Relaxed structures from a DFT study of the aqueous cleavage of the Ge-H bond of GeH(GeH3)(OH)-H (a cluster model of germanium) by HF; 3 further explicit waters

They can include metastable forms and fragments. Learned potentials proposed many of the starting structures.

The reactants' complex (1 F, 2 Ge, 13 H and 4 O atoms, singlet), relaxed in B3LYP-D4 in a continuum of water:
20
pbc="F F F"
O 1.137 0.734 1.34
Ge -0.323 0.142 2.328
Ge -2.069 -0.601 0.797
H -0.679 1.396 3.143
F 0.807 2.531 -0.172
O 0.567 -1.245 -2.223
O -0.463 1.3 -2.238
O 2.214 -1.253 -0.061
H 0.953 1.729 0.515
H 0.255 -0.965 3.227
H -2.538 0.576 -0.077
H -3.263 -1.128 1.616
H -1.536 -1.729 -0.104
H 0.175 -0.335 -2.236
H -0.169 -1.824 -1.971
H -1.389 1.231 -1.958
H 1.574 -0.011 0.829
H -0.022 1.788 -1.507
H 3.114 -1.064 -0.365
H 1.656 -1.271 -0.883

The products' complex (1 F, 2 Ge, 13 H and 4 O atoms, singlet), relaxed in B3LYP-D4 in a continuum of water:
20
pbc="F F F"
O 0.212 -1.341 1.88
Ge 1.141 -1.858 0.442
Ge 2.487 -0.087 -0.561
H -3.32 -0.568 0.994
F -0.178 -2.222 -0.777
O -1.48 -0.135 -2.019
O 0.009 1.364 1.883
O -1.256 2.079 -0.418
H 0.11 -0.352 1.9
H 1.663 -3.268 0.751
H 3.3 0.581 0.558
H 1.534 0.921 -1.219
H 3.42 -0.717 -1.607
H -1.352 1.283 -1
H -1.02 0.012 -2.86
H -2.561 -0.532 1.026
H -1.013 -0.89 -1.606
H 0.906 1.728 1.82
H -2.163 2.363 -0.229
H -0.44 1.64 1.042

An intermediate (1 F, 2 Ge, 13 H and 4 O atoms, singlet), relaxed in B3LYP-D4 in a continuum of water:
20
pbc="F F F"
O 2.565 -0.322 0.499
Ge 1.089 0.718 -1.126
Ge 0.019 -1.461 -1.293
H 2.379 0.967 -1.919
F -0.092 1.683 -2.264
O -2.415 1.316 -0.88
O 0.766 -0.474 2.509
O -1.633 0.598 1.688
H 1.957 -0.458 1.275
H 0.881 1.624 0.09
H -0.989 -1.451 -2.459
H -0.718 -1.806 0.012
H 1.093 -2.533 -1.56
H -1.647 1.5 -1.464
H -2.855 0.555 -1.29
H -1.864 0.85 0.76
H 2.871 -1.207 0.248
H 0.544 -1.377 2.781
H -1.866 1.372 2.222
H -0.084 -0.094 2.171
